Relaxed structures: amorphous In54Ga37Hf9 oxide

A learned potential made each cell by melting and quenching, and DFT then relaxed it at 0 K.

A cell of the glass, with its volume free (Ga15Hf3In21O60), relaxed in r2SCAN+rVV10:
99
Lattice="10.7491 0 0 0 10.7491 0 0 0 10.7491" pbc="T T T"
O 10.645 4.248 0.101
O 6.149 6.926 0.064
In 4.254 8.04 0.19
In 0.692 7.759 0.278
In 8.626 4.072 0.537
O 2.717 0.554 0.715
O 8.091 2.081 0.713
Hf 3.853 2.472 0.669
O 3.394 6.131 0.728
Ga 6.333 0.129 0.846
In 7.924 7.594 1.249
O 4.931 9.742 1.205
In 5.451 5.365 1.423
Ga 1.024 1.201 1.58
O 2.458 8.51 1.625
O 7.644 5.476 1.818
O 10.007 0.758 1.876
O 2.023 2.788 1.875
O 0.569 6.487 2.04
In 0.683 4.396 2.122
O 4.81 3.525 2.21
Hf 3.323 10.158 2.404
O 6.837 0.774 2.535
O 9.546 3.676 2.603
In 2.674 6.684 2.74
O 9.461 8.351 2.651
O 6.809 8.512 2.72
O 4.128 1.314 2.843
Hf 8.636 1.811 2.827
O 4.758 6.801 2.789
O 1.546 0.169 3.087
Ga 5.756 2.236 3.307
Ga 8.185 4.905 3.547
O 7.294 3.27 3.582
O 2.154 4.884 3.65
Ga 10.501 7.265 3.71
In 2.924 2.904 3.917
In 8.167 9.431 4.001
Ga 5.801 7.576 4.125
O 1.453 7.787 4.26
O 3.739 9.533 4.307
O 8.955 0.577 4.5
O 0.877 2.714 4.522
O 9.749 5.64 4.487
O 7.076 6.176 4.505
In 0.903 0.687 4.933
O 5.921 1.671 5.112
O 4.352 3.802 5.21
Ga 2.84 8.256 5.318
O 6.421 9.069 5.267
O 4.32 7.156 5.375
O 9.374 8.208 5.394
In 5.015 10.651 5.517
O 2.95 1.105 5.631
In 0.216 4.246 5.857
O 9.168 3.102 6.041
In 8.265 6.471 6.124
In 3.634 5.413 6.181
Ga 5.696 3.09 6.358
O 1.6 5.806 6.472
O 0.032 10.743 6.612
In 8.863 1.15 6.657
Ga 9.894 9.159 6.917
O 6.565 4.655 7.025
O 2.429 8.525 7.085
Ga 2.717 1.844 7.324
O 1.349 3.085 7.403
O 9.6 5.385 7.441
O 6.941 1.989 7.606
O 8.398 10.066 7.566
O 4.383 2.604 7.713
O 5.17 10.547 7.664
Ga 1.368 7.083 7.805
In 8.287 3.683 7.895
O 7.586 7.219 8.046
O 10.442 7.847 8.035
O 4.099 5.82 8.142
Ga 3.588 9.435 8.294
O 2.621 0.377 8.472
In 6.823 9.171 8.51
Ga 5.487 1.432 8.623
O 9.43 2.057 8.726
In 6.035 5.757 8.937
Ga 9.2 6.545 8.919
O 4.998 8.351 8.933
In 0.532 3.039 9.31
O 7.968 4.966 9.533
O 1.352 6.324 9.475
In 3.051 5.085 9.734
O 2.587 8.877 9.8
O 2.599 3.107 9.997
Ga 1.666 10.55 9.996
In 9.327 0.549 10.445
O 5.031 4.185 10.4
O 0.061 9.652 10.39
O 7.542 10.041 10.443
O 0.564 1.342 10.456
O 5.304 1.305 10.453
O 9.403 7.139 10.624

A cell of the glass, with its volume free (Ga14Hf4In22O62), relaxed in r2SCAN+rVV10:
102
Lattice="10.7441 0 0 0 10.7441 0 0 0 10.7441" pbc="T T T"
In 1.046 5.338 0.07
O 2.22 8.94 0.204
O 5.272 9.954 0.167
Ga 6.307 4.747 0.33
O 1.391 1.13 0.524
O 9.751 5.137 0.515
Ga 5.522 7.977 0.505
O 4.22 1.912 0.618
O 6.909 6.526 0.569
In 7.652 10.234 0.592
In 3.179 0.058 0.685
Hf 0.105 8.837 0.809
O 7.424 3.407 1.04
O 2.274 3.79 1.019
O 9.593 10.29 1.337
O 4.107 7.179 1.353
O 9.848 2.369 1.525
O 1.154 6.85 1.533
O 6.671 8.815 1.913
O 5.387 4.543 2.008
O 7.244 0.798 2.09
Hf 1.034 2.395 2.093
Ga 2.625 8.095 2.063
In 4.064 2.932 2.527
In 7.676 7.052 2.538
O 9.645 7.832 2.487
O 1.175 9.34 2.57
O 3.739 9.878 2.607
In 10.499 5.856 2.926
In 9.125 0.93 2.975
O 2.565 1.451 3.037
In 5.689 10.533 3.015
In 7.143 3.67 3.08
In 4.399 6.082 3.13
O 0.639 4.043 3.311
O 8.502 5.274 3.285
O 5.357 1.803 3.678
O 3.388 4.428 3.842
O 0.216 1.521 3.947
O 6.117 6.863 3.939
O 3.042 7.529 3.873
Ga 10.648 8.741 3.88
Ga 2.518 10.539 3.955
O 8.075 2.262 4.413
O 9.345 10.03 4.389
O 0.251 7.065 4.718
Ga 0.72 3.264 5.02
O 6.122 3.997 4.95
O 1.235 9.654 5.058
O 6.236 10.513 5.095
Ga 6.175 1.911 5.366
O 8.495 7.359 5.422
In 7.777 9.242 5.584
O 3.607 10.699 5.561
In 6.783 6 5.712
In 2.081 7.512 5.727
In 4.025 4.153 5.779
In 10.617 0.351 5.89
O 2.255 2.914 5.983
Ga 8.688 3.126 6.002
O 0.35 4.841 6.047
Ga 4.786 9.498 6.346
O 10.31 2.386 6.361
O 8.419 4.864 6.429
O 6.062 8.055 6.482
Hf 9.898 6.356 6.565
O 4.877 2.371 6.749
O 2.848 5.723 6.664
O 7.433 2.121 6.965
O 8.88 10.343 7.096
In 3.048 1.363 7.154
O 5.465 5.205 7.237
O 0.417 8.051 7.301
O 3.369 8.386 7.263
O 1.186 0.394 7.56
O 5.799 10.151 7.796
In 1.305 4.38 7.896
O 8.159 7.263 8.176
Ga 7.838 0.753 8.304
In 6.191 3.469 8.254
In 4.043 6.345 8.334
Ga 6.602 8.379 8.325
O 10.312 5.747 8.482
In 9.59 8.842 8.556
In 1.979 9.274 8.595
O 2.621 2.817 8.712
O 3.361 0.169 9.047
O 6.406 1.578 9.323
O 2.392 5.596 9.334
Ga 5.179 0.219 9.355
In 0.534 1.336 9.376
O 9.119 1.522 9.439
O 5.303 7.627 9.387
O 7.72 9.72 9.353
O 7.725 4.515 9.485
O 0.216 3.426 9.642
Ga 8.879 6.11 9.694
O 0.24 9.893 9.666
O 4.936 4.318 9.843
Ga 3.43 3.26 10.312
O 9.639 7.709 10.401
Hf 9.07 3.241 10.625

A cell of the glass, with its volume free (Ga15Hf4In21O62), relaxed in r2SCAN+rVV10:
102
Lattice="10.9815 0 0 0 10.9815 0 0 0 10.9815" pbc="T T T"
Ga 4.105 2.531 0.029
O 10.862 7.703 0.049
Ga 2.759 7.301 0.124
Ga 10.692 9.516 0.056
O 10.011 5.132 0.182
O 7.711 7.34 0.168
O 2.436 3.299 0.372
O 9.146 10.444 0.416
O 10.902 2.069 0.597
O 3.968 6.065 0.785
In 6.028 6.138 0.952
O 1.07 10.377 1.049
O 8.442 2.549 1.128
O 5.422 2.149 1.207
Ga 6.812 3.343 1.303
In 9.48 6.718 1.299
Hf 7.331 9.268 1.334
Ga 0.975 3.356 1.543
Ga 9.191 0.913 1.629
O 2.238 7.854 1.822
O 7.582 0.088 2.344
O 0.851 5.047 2.274
O 9.204 8.558 2.267
O 5.436 9.533 2.273
O 6.209 4.639 2.467
O 6.766 7.448 2.514
O 3.507 0.569 2.616
In 2.35 9.809 2.624
In 2.747 5.994 2.678
In 5.6 0.588 2.767
O 1.485 2.205 2.838
O 8.985 5.637 2.985
O 10.029 0.529 3.294
Ga 3.289 2.212 3.492
O 3.482 4.152 3.524
O 4.503 6.652 3.689
Ga 8.039 6.948 3.94
Hf 5.439 8.422 3.941
Hf 9.749 9.543 3.927
O 5.234 2.323 3.978
Ga 5.286 4.965 4.095
In 10.677 5.416 4.141
O 0.757 9.439 4.071
O 7.571 8.81 4.407
O 3.426 9.067 4.398
In 0.376 1.646 4.487
O 1.634 6.167 4.687
O 9.798 7.38 4.846
O 6.904 5.806 4.938
O 5.665 10.595 5.005
O 0.155 3.644 5.092
O 2.498 2.007 5.188
In 1.75 8.126 5.406
In 2.541 4.344 5.45
In 5.799 1.787 5.842
O 9.32 10.069 5.777
O 4.529 4.94 5.931
O 5.605 8.315 6.06
Hf 7.356 9.68 6.316
In 4.099 9.916 6.34
Ga 7.626 4.911 6.375
O 9.457 5.213 6.415
O 0.054 1.321 6.585
O 7.309 0.707 6.678
O 6.862 3.307 6.779
Ga 9.716 7.161 6.81
O 3.128 7.725 7.045
O 0.298 8.28 7.02
In 4.981 6.63 7.128
O 8.021 7.937 7.114
O 2.175 10.303 7.088
O 4.31 1.33 7.25
In 2.204 1.486 7.199
In 10.623 3.463 7.22
O 1.891 3.793 7.261
In 10.536 10.4 7.475
O 6.829 5.586 7.929
O 5.259 10.023 8.175
Ga 8.002 1.06 8.357
O 8.636 10.321 8.361
In 1.879 8.571 8.509
O 9.064 2.578 8.554
O 9.672 6.811 8.681
In 6.267 3.765 8.844
Ga 4.968 0.74 8.896
O 1.443 1.988 9.03
O 0.094 4.356 9.078
In 7.651 7.232 9.069
O 5.473 7.26 9.162
O 6.503 1.681 9.302
In 2.199 4.077 9.314
O 0.539 10.054 9.38
O 4.284 3.602 9.469
O 1.84 6.391 9.692
Ga 5.028 8.949 9.691
Ga 10.912 6.127 9.827
O 3.225 8.818 10.131
O 3.74 0.83 10.282
In 9.603 3.279 10.426
In 1.564 0.785 10.622
O 6.329 9.666 10.689
O 6.857 4.475 10.767

A cell of the glass, with its volume free (Ga15Hf3In21O60), relaxed in r2SCAN+rVV10:
99
Lattice="10.8999 0 0 0 10.8999 0 0 0 10.8999" pbc="T T T"
O 9.066 0.555 0.101
Ga 5.144 10.619 0.077
O 4.453 7.253 0.248
O 1.06 10.461 0.327
Hf 8.582 7.661 0.565
O 5.111 4.148 0.654
O 7.927 3.748 1.02
In 7.689 1.68 1.115
O 2.65 5.286 1.151
Hf 10.252 10.314 1.387
O 2.285 2.067 1.498
Ga 1.654 6.762 1.476
O 10.71 3.871 1.666
Hf 6.666 5.131 1.805
O 5.135 10.084 1.836
O 8.618 9.162 2.07
O 8.292 6.508 2.211
In 4.313 8.217 2.196
O 10.295 1.241 2.343
In 3.536 3.689 2.29
O 0.082 6.916 2.446
Ga 0.806 2.516 2.527
O 6.572 1.71 2.799
O 2.462 7.742 2.878
In 9.851 5.22 2.954
O 5.889 7.104 2.964
O 5.176 4.634 3.175
O 0.19 9.811 3.239
O 1.806 3.89 3.467
O 7.827 4.642 3.637
In 7.827 8.122 3.718
In 5.449 0.242 3.816
Ga 0.641 8.097 3.818
Ga 10.415 0.429 4.188
O 3.554 10 4.248
O 3.903 1.828 4.319
O 1.026 1.553 4.36
In 7.448 2.824 4.473
Ga 5.474 5.926 4.538
O 8.912 1.378 4.667
Ga 2.583 0.617 4.829
O 6.781 9.657 4.755
O 10.481 4.939 4.912
O 9.68 7.677 4.915
In 1.136 3.66 5.381
O 7.019 6.85 5.356
O 6.291 1.412 5.548
O 1.452 8.264 5.495
Ga 3.268 8.587 5.51
O 4.238 6.967 5.574
In 8.739 5.699 5.778
O 5.411 4.568 5.867
O 10.247 10.454 5.877
In 7.983 0.149 6.077
In 4.644 2.666 6.147
O 8.081 3.78 6.337
O 2.204 0.504 6.639
In 6.208 8.389 6.627
O 2.776 3.949 6.721
In 10.561 8.55 6.703
O 4.371 9.33 6.809
O 0.053 2.824 7.036
In 4.346 5.593 7.364
In 0.251 0.707 7.507
O 7.687 9.551 7.488
Ga 9.102 2.943 7.576
O 8.858 1.136 7.811
O 8.918 6.197 7.811
O 4.633 1.639 7.907
O 5.998 6.999 8.242
In 3.634 10.76 8.155
O 0.47 7.54 8.307
In 1.753 3.396 8.491
O 10.418 9.936 8.516
O 5.517 4.339 8.707
O 2.293 9.35 8.833
In 7.305 5.307 8.883
Ga 10.437 6.162 8.927
O 3.316 6.272 9.021
O 8.506 3.594 9.197
O 1.164 1.562 9.266
O 0.311 4.557 9.312
In 8.443 10.436 9.264
O 4.803 9.302 9.667
In 5.028 2.586 9.753
Ga 3.197 8.005 9.757
Ga 0.675 9.033 9.75
O 3.174 3.554 9.924
Ga 5.932 7.77 9.974
O 3.743 0.75 10.309
O 7.376 8.893 10.361
O 6.36 1.057 10.497
Ga 3.782 5.217 10.569
O 9.612 6.137 10.598
Ga 2.015 1.082 10.845
In 9.773 3.999 10.776
O 6.947 6.306 10.844
O 1.688 7.754 10.838
O 10.062 8.816 10.85

A cell of the glass, with its volume free (Ga14Hf4In22O62), relaxed in r2SCAN+rVV10:
102
Lattice="10.9139 0 0 0 10.9139 0 0 0 10.9139" pbc="T T T"
O 0.152 1.814 0.069
In 2.05 0.873 0.347
O 3.434 2.386 0.296
Ga 0.934 8.841 0.276
O 6.633 1.669 0.563
O 5.306 7.192 0.581
O 2.815 8.039 0.637
O 9.135 3.381 0.738
O 3.911 10.604 0.736
Ga 4.135 3.961 0.86
In 7.602 10.557 0.97
O 7.879 5.887 1.116
O 3.065 5.364 1.193
In 9.996 5.709 1.315
O 0.427 7.353 1.388
In 4.84 1.333 1.639
Ga 9.962 1.924 1.615
In 7.192 3.695 1.596
O 1.329 10.152 1.587
O 9.374 0.13 1.817
Hf 3.943 7.052 2.12
O 7.222 8.709 2.191
O 5.117 3.367 2.4
Ga 2.898 9.992 2.648
O 6.165 0.264 2.83
O 10.758 4.494 2.798
O 3.099 0.941 2.853
Hf 7.41 6.768 3.027
O 4.418 8.895 3.005
O 0.141 1.737 3.121
O 5.423 6.097 3.078
O 8.354 2.169 3.174
O 9.34 6.905 3.188
In 0.087 8.119 3.303
O 7.566 4.738 3.477
Ga 1.85 2.018 3.645
Ga 6.242 9.446 3.641
O 2.88 6.279 3.765
In 9.425 0.389 3.937
O 2.476 3.716 3.921
Ga 1.22 5.113 3.853
In 4.422 4.58 4.13
O 1.896 9.195 4.105
In 9.155 3.767 4.314
In 6.644 1.426 4.598
O 10.142 9.417 4.657
O 0.614 6.67 4.792
O 6.931 7.819 4.795
O 7.618 10.404 4.781
O 5.207 2.969 5.278
O 1.943 1.326 5.369
O 10.896 4.205 5.417
In 2.516 7.592 5.512
O 5.082 0.313 5.577
In 0.909 10.416 5.652
O 10.286 0.94 5.805
O 7.858 2.696 5.816
In 8.544 8.835 5.967
O 4.38 8.303 6.089
O 4.543 5.344 6.241
In 3.736 1.765 6.39
Ga 6.49 3.746 6.485
Ga 0.029 5.844 6.476
In 0.47 2.55 6.614
O 7.431 5.35 6.569
In 5.943 6.955 6.623
O 9.586 7.107 6.876
O 1.818 6.156 6.984
O 1.303 8.903 6.96
O 2.464 3.206 7.186
Hf 4.977 9.976 7.151
Ga 3.075 4.908 7.36
O 6.806 8.849 7.365
O 3.188 0.005 7.467
O 9.26 9.776 7.874
O 10.318 4.73 7.956
O 5.621 3.318 8.108
Ga 8.513 5.394 8.108
O 6.139 0.363 8.321
Ga 2.309 9.412 8.437
O 10.779 2.033 8.489
O 6.239 6.327 8.723
In 10.227 8.014 8.711
O 4.054 8.841 8.732
Ga 7.561 10.084 8.723
O 8.227 3.736 9.127
Ga 5.31 4.844 9.197
O 3.485 5.196 9.159
In 10.359 0.204 9.444
In 6.857 2.098 9.418
O 1.285 7.837 9.447
O 8.884 6.614 9.495
O 1.493 10.486 9.71
O 8.345 0.577 9.831
Hf 10.183 3.501 9.753
O 6.845 9.245 10.31
In 2.063 6.165 10.433
In 7.141 7.106 10.51
O 10.122 9.253 10.463
O 0.343 4.971 10.609
In 4.619 8.975 10.67
O 5.741 4.209 10.854

A cell of the glass, with its volume free (Ga15Hf3In21O60), relaxed in r2SCAN+rVV10:
99
Lattice="10.7607 0 0 0 10.7607 0 0 0 10.7607" pbc="T T T"
O 5.921 0.497 0.12
Ga 2.363 2.727 0.128
In 10.113 3.168 0.087
O 8.622 10.236 0.236
In 5.378 4.149 0.287
O 0.832 7.235 0.29
O 7.057 5.306 0.463
In 6.811 9.287 0.541
O 1.9 9.775 0.864
In 7.565 1.333 1.162
O 3.777 3.367 1.317
In 10.723 10.74 1.344
O 1.114 3.46 1.365
O 9.443 4.653 1.405
O 4.964 8.859 1.356
In 3.784 10.627 1.406
In 9.95 6.735 1.457
O 3.144 6.555 1.687
O 9.479 1.747 1.796
O 6.549 3.067 1.813
In 1.673 8.166 2.242
Hf 7.687 4.891 2.438
O 8.075 6.937 2.435
O 10.303 8.921 2.387
O 7.334 10.363 2.543
In 2.306 4.807 2.557
In 4.855 7.315 2.746
O 1.159 1.093 2.792
O 5.761 5.412 2.827
O 4.795 0.908 2.906
Ga 4.965 2.76 2.939
O 0.751 6.377 2.961
In 10.642 2.787 3.142
O 2.939 9.532 3.28
In 8.433 8.703 3.56
O 3.761 3.943 3.843
Ga 5.963 10.52 3.807
O 8.889 3.86 3.877
Ga 2.083 0.186 4.117
O 5.978 8.663 4.078
O 1.078 4.056 4.23
O 6.145 3.049 4.439
Ga 5.318 4.927 4.708
O 4.364 6.578 4.73
In 0.26 6.023 4.983
O 9.307 7.388 4.983
O 3.079 1.357 5.224
O 8.558 10.008 5.222
O 0.692 10.726 5.29
O 7.051 5.473 5.427
O 6.035 0.394 5.58
In 2.645 3.425 5.608
Ga 8.341 4.105 5.602
O 1.102 7.811 5.69
Ga 5.183 7.942 5.714
In 10.307 9.146 6.08
Ga 5.935 2.341 6.158
O 3.71 8.948 6.158
O 4.68 3.963 6.34
O 9.773 5.032 6.458
O 1.971 5.259 6.525
Ga 7.35 10.143 6.59
In 8.151 6.836 6.696
In 3.887 0.11 6.768
Ga 0.758 1.018 6.819
O 6.661 8.405 6.776
O 1.015 2.814 6.902
O 7.634 2.932 6.865
In 2.532 7.302 7.03
O 9.895 0.4 7.354
O 4.656 6.875 7.435
O 5.006 1.654 7.627
O 9.401 8.152 7.738
O 2.082 0.207 7.764
Hf 0.567 4.513 7.949
In 5.205 4.938 8.056
O 7.428 0.073 8.311
O 7.326 5.527 8.28
O 0.879 6.483 8.512
Ga 7.878 3.472 8.697
O 4.64 10.039 8.718
Ga 4.845 8.211 8.777
Ga 5.795 0.747 9.047
O 9.64 4.113 9.005
O 2.97 8.07 9.144
O 6.08 3.334 9.246
Hf 9.386 0.268 9.253
Ga 10.464 7.756 9.29
O 0.092 9.549 9.495
O 1.762 4.026 9.609
In 2.148 10.115 9.583
O 4.289 5.473 9.846
O 6.336 7.898 9.813
O 8.374 2.065 9.943
Ga 7.487 6.45 9.889
In 2.427 6.249 10.227
O 0.175 1.27 10.268
O 9.042 7.225 10.364
O 3.131 1.11 10.544
